Relaxed structures from a DFT study of a vacancy of Si next to interstitial H in Si3N4 (P63/m)

They can include metastable forms, forms that only their symmetry keeps from distorting, and reference structures, such as a clean host or a free molecule. Many lattices were held, and may come from another functional. Learned potentials proposed many of the starting structures, and made any amorphous part.

A supercell with the defect (1 H, 48 N and 35 Si atoms, charge -3), relaxed in r2SCAN:
84
Lattice="3.8027 -6.5865 -5.8122 3.8027 6.5865 -5.8122 7.6055 0 5.8122" pbc="T T T"
N 6.226 -1.976 -9.433
N 9.975 -0.2 -9.443
N 6.609 2.157 -9.447
Si 5.401 -1.516 -7.986
Si 10.039 -1.149 -7.992
N 8.961 1.932 -7.992
Si 7.403 2.682 -7.987
Si 7.819 -2.675 -6.539
N 6.238 -1.947 -6.539
N 10.001 -0.198 -6.537
Si 5.172 1.163 -6.544
Si 9.837 1.555 -6.535
N 6.589 2.144 -6.544
N 5.187 -4.61 -5.088
Si 3.6 -3.911 -5.086
N 3.806 -2.194 -5.095
N 8.623 -2.172 -5.084
N 11.402 -2.197 -5.067
Si 5.395 -1.503 -5.086
Si 12.998 -1.527 -5.083
Si 10.024 -1.147 -5.084
N 5.186 0.219 -5.092
N 12.846 0.193 -5.082
N 8.964 1.923 -5.083
Si 7.399 2.656 -5.085
N 7.512 4.338 -5.093
N 4.801 4.428 -5.089
Si 6.238 5.438 -5.089
N 6.235 -1.925 -3.667
Si 6.024 -5.06 -3.624
N 7.59 -4.367 -3.584
N 10.388 -4.398 -3.62
Si 7.801 -2.662 -3.608
N 2.388 -0.21 -3.632
N 10.015 -0.196 -3.63
Si 5.176 1.143 -3.612
Si 12.803 1.151 -3.642
Si 9.833 1.556 -3.632
N 3.796 2.199 -3.648
N 6.583 2.15 -3.63
N 11.44 2.17 -3.637
Si 4.015 3.916 -3.639
N 10.035 4.452 -3.504
Si 11.191 -3.909 -2.183
N 3.809 -2.199 -2.21
N 8.678 -2.199 -2.187
N 11.424 -2.191 -2.165
Si 2.435 -1.173 -2.174
Si 10.033 -1.158 -2.183
N 5.186 0.208 -2.175
N 12.822 0.204 -2.182
N 8.957 1.925 -2.172
Si 7.39 2.68 -2.18
N 4.816 4.425 -2.184
N 7.595 4.39 -2.161
Si 9.222 5.046 -2.237
Si 5.43 -1.531 -2.128
N 6.245 -2.117 -0.858
N 3.791 2.218 -0.774
Si 9 -5.454 -0.741
N 7.64 -4.418 -0.702
N 10.411 -4.428 -0.723
Si 7.765 -2.666 -0.731
N 2.365 -0.198 -0.735
N 10.011 -0.211 -0.721
Si 5.178 1.117 -0.669
Si 2.223 1.526 -0.732
Si 9.805 1.512 -0.728
N 6.578 2.193 -0.738
N 11.394 2.201 -0.734
Si 11.599 3.932 -0.743
N 10.017 4.62 -0.697
N 8.634 -2.202 0.73
H 4.663 -1.864 0.721
Si 10.004 -1.177 0.73
N 5.141 0.278 0.73
N 8.969 1.963 0.727
Si 7.369 2.664 0.726
Si 5.174 1.12 2.129
Si 7.76 -2.663 2.187
Si 9.811 1.513 2.177
N 8.669 -2.21 3.646
N 5.215 0.2 3.63
N 8.979 1.975 3.627

A supercell with the defect (1 H, 48 N and 35 Si atoms, charge -3), relaxed in HSE06:
84
Lattice="3.8027 -6.5865 -5.8122 3.8027 6.5865 -5.8122 7.6055 0 5.8122" pbc="T T T"
N 6.226 -1.977 -9.433
N 9.975 -0.2 -9.444
N 6.609 2.157 -9.448
Si 5.401 -1.518 -7.987
Si 10.04 -1.148 -7.992
N 8.961 1.932 -7.992
Si 7.402 2.682 -7.988
Si 7.82 -2.675 -6.538
N 6.238 -1.949 -6.541
N 10.001 -0.196 -6.538
Si 5.17 1.163 -6.544
Si 9.838 1.558 -6.535
N 6.588 2.144 -6.546
N 5.188 -4.609 -5.087
Si 3.599 -3.91 -5.086
N 3.806 -2.194 -5.098
N 8.623 -2.171 -5.083
N 11.401 -2.197 -5.066
Si 5.395 -1.505 -5.088
Si 12.996 -1.529 -5.082
Si 10.024 -1.144 -5.084
N 5.187 0.218 -5.092
N 12.846 0.192 -5.081
N 8.964 1.925 -5.083
Si 7.397 2.655 -5.086
N 7.507 4.337 -5.095
N 4.799 4.428 -5.088
Si 6.236 5.439 -5.09
N 6.235 -1.927 -3.669
Si 6.024 -5.059 -3.623
N 7.59 -4.366 -3.581
N 10.388 -4.397 -3.62
Si 7.802 -2.662 -3.607
N 2.389 -0.208 -3.634
N 10.015 -0.193 -3.631
Si 5.175 1.142 -3.612
Si 12.804 1.148 -3.641
Si 9.834 1.561 -3.631
N 3.796 2.198 -3.648
N 6.582 2.15 -3.631
N 11.443 2.168 -3.635
Si 4.015 3.915 -3.638
N 10.036 4.438 -3.495
Si 11.19 -3.908 -2.183
N 3.81 -2.199 -2.214
N 8.68 -2.198 -2.186
N 11.424 -2.19 -2.166
Si 2.437 -1.171 -2.175
Si 10.035 -1.155 -2.185
N 5.187 0.206 -2.174
N 12.823 0.203 -2.181
N 8.956 1.926 -2.171
Si 7.389 2.681 -2.181
N 4.816 4.426 -2.183
N 7.594 4.391 -2.159
Si 9.222 5.042 -2.234
Si 5.431 -1.534 -2.132
N 6.249 -2.123 -0.867
N 3.791 2.219 -0.776
Si 9.001 -5.456 -0.74
N 7.643 -4.42 -0.7
N 10.412 -4.428 -0.724
Si 7.77 -2.669 -0.732
N 2.366 -0.197 -0.736
N 10.011 -0.209 -0.722
Si 5.176 1.118 -0.669
Si 2.223 1.527 -0.731
Si 9.805 1.514 -0.727
N 6.577 2.194 -0.739
N 11.394 2.201 -0.734
Si 11.599 3.932 -0.743
N 10.016 4.62 -0.696
N 8.634 -2.201 0.732
H 4.656 -1.865 0.719
Si 10.005 -1.176 0.729
N 5.142 0.282 0.731
N 8.969 1.965 0.728
Si 7.367 2.665 0.726
Si 5.173 1.122 2.131
Si 7.765 -2.667 2.19
Si 9.811 1.515 2.178
N 8.67 -2.208 3.648
N 5.216 0.199 3.631
N 8.978 1.976 3.629

A supercell with the defect (1 H, 48 N and 35 Si atoms, charge -3), relaxed in PBEsol:
84
Lattice="3.8027 -6.5865 -5.8122 3.8027 6.5865 -5.8122 7.6055 0 5.8122" pbc="T T T"
N 6.238 -1.989 -9.435
N 9.979 -0.189 -9.442
N 6.597 2.152 -9.448
Si 5.408 -1.534 -7.987
Si 10.049 -1.135 -7.989
N 8.949 1.937 -7.994
Si 7.385 2.684 -7.988
Si 7.837 -2.68 -6.538
N 6.248 -1.962 -6.538
N 10.008 -0.18 -6.536
Si 5.163 1.151 -6.544
Si 9.831 1.578 -6.535
N 6.575 2.147 -6.544
N 5.18 -4.598 -5.088
Si 3.584 -3.91 -5.086
N 3.806 -2.194 -5.098
N 8.636 -2.169 -5.08
N 11.4 -2.198 -5.064
Si 5.401 -1.519 -5.086
Si 13.003 -1.546 -5.083
Si 10.033 -1.13 -5.082
N 5.184 0.205 -5.092
N 12.844 0.177 -5.083
N 8.949 1.921 -5.083
Si 7.387 2.665 -5.085
N 7.538 4.346 -5.094
N 4.825 4.431 -5.092
Si 6.265 5.451 -5.09
N 6.242 -1.938 -3.661
N 3.799 2.198 -3.65
Si 6.017 -5.048 -3.624
N 7.594 -4.371 -3.582
N 10.371 -4.408 -3.622
Si 7.816 -2.666 -3.606
N 2.392 -0.195 -3.634
N 10.021 -0.178 -3.627
Si 5.169 1.13 -3.612
Si 12.795 1.135 -3.642
Si 9.826 1.58 -3.631
N 6.568 2.153 -3.631
N 11.443 2.17 -3.637
Si 4.037 3.915 -3.641
N 10.018 4.42 -3.528
Si 11.174 -3.909 -2.184
N 3.808 -2.198 -2.217
N 8.686 -2.193 -2.181
N 11.423 -2.193 -2.166
Si 2.442 -1.158 -2.177
Si 10.042 -1.143 -2.183
N 5.184 0.192 -2.173
N 12.821 0.189 -2.181
N 8.942 1.929 -2.169
Si 7.372 2.68 -2.178
N 4.83 4.429 -2.182
N 7.594 4.388 -2.152
Si 9.226 5.025 -2.24
Si 5.433 -1.549 -2.124
N 6.231 -2.145 -0.835
N 3.795 2.213 -0.775
Si 8.993 -5.47 -0.741
N 7.644 -4.418 -0.701
N 10.4 -4.435 -0.724
Si 7.775 -2.668 -0.729
N 2.367 -0.186 -0.738
N 10.018 -0.197 -0.719
Si 5.166 1.097 -0.666
Si 2.217 1.539 -0.733
Si 9.8 1.528 -0.727
N 6.559 2.185 -0.734
N 11.395 2.202 -0.735
Si 11.617 3.931 -0.743
N 10.025 4.606 -0.702
N 8.643 -2.197 0.73
H 4.712 -1.866 0.723
Si 10.013 -1.165 0.73
N 5.125 0.234 0.731
N 8.96 1.976 0.727
Si 7.352 2.667 0.727
Si 5.162 1.101 2.127
Si 7.768 -2.665 2.184
Si 9.807 1.531 2.177
N 8.674 -2.202 3.638
N 5.213 0.182 3.628
N 8.97 1.988 3.627

A supercell with the defect (1 H, 48 N and 35 Si atoms, charge -3), relaxed in RPBE:
84
Lattice="3.8027 -6.5865 -5.8122 3.8027 6.5865 -5.8122 7.6055 0 5.8122" pbc="T T T"
N 6.238 -1.983 -9.435
N 9.975 -0.191 -9.443
N 6.601 2.149 -9.448
Si 5.408 -1.531 -7.987
Si 10.047 -1.137 -7.989
N 8.95 1.934 -7.994
Si 7.388 2.683 -7.988
Si 7.835 -2.679 -6.537
N 6.249 -1.957 -6.538
N 10.003 -0.183 -6.536
Si 5.165 1.152 -6.543
Si 9.831 1.574 -6.535
N 6.579 2.143 -6.544
N 5.181 -4.602 -5.088
Si 3.587 -3.911 -5.086
N 3.805 -2.194 -5.097
N 8.632 -2.166 -5.081
N 11.401 -2.198 -5.065
Si 5.402 -1.517 -5.084
Si 13.003 -1.541 -5.084
Si 10.031 -1.132 -5.082
N 5.188 0.206 -5.091
N 12.847 0.181 -5.083
N 8.95 1.919 -5.083
Si 7.388 2.661 -5.085
N 7.533 4.344 -5.094
N 4.819 4.433 -5.091
Si 6.259 5.449 -5.089
N 6.244 -1.933 -3.66
Si 6.019 -5.05 -3.624
N 7.596 -4.372 -3.586
N 10.377 -4.41 -3.622
Si 7.815 -2.665 -3.606
N 2.388 -0.197 -3.634
N 10.017 -0.181 -3.628
Si 5.172 1.131 -3.611
Si 12.796 1.138 -3.642
Si 9.827 1.575 -3.631
N 6.572 2.149 -3.631
N 3.799 2.199 -3.649
N 11.441 2.173 -3.637
Si 4.033 3.916 -3.641
N 10.018 4.438 -3.538
Si 11.178 -3.91 -2.184
N 3.809 -2.198 -2.215
N 8.682 -2.191 -2.181
N 11.423 -2.192 -2.166
Si 2.44 -1.16 -2.177
Si 10.04 -1.144 -2.183
N 5.188 0.193 -2.172
N 12.824 0.192 -2.181
N 8.943 1.925 -2.17
Si 7.375 2.679 -2.178
N 4.826 4.431 -2.182
N 7.595 4.389 -2.155
Si 9.228 5.03 -2.243
Si 5.436 -1.546 -2.121
N 6.23 -2.127 -0.825
N 3.796 2.212 -0.772
Si 8.994 -5.467 -0.743
N 7.643 -4.415 -0.702
N 10.404 -4.438 -0.724
Si 7.769 -2.662 -0.728
N 2.363 -0.188 -0.737
N 10.014 -0.199 -0.719
Si 5.172 1.096 -0.662
Si 2.218 1.537 -0.732
Si 9.8 1.525 -0.727
N 6.565 2.183 -0.735
N 11.396 2.202 -0.735
Si 11.614 3.933 -0.744
N 10.026 4.612 -0.704
N 8.638 -2.192 0.73
H 4.694 -1.87 0.722
Si 10.01 -1.166 0.73
N 5.142 0.228 0.731
N 8.96 1.971 0.727
Si 7.355 2.665 0.726
Si 5.168 1.099 2.123
Si 7.762 -2.658 2.183
Si 9.808 1.528 2.177
N 8.671 -2.2 3.638
N 5.217 0.185 3.627
N 8.971 1.983 3.627
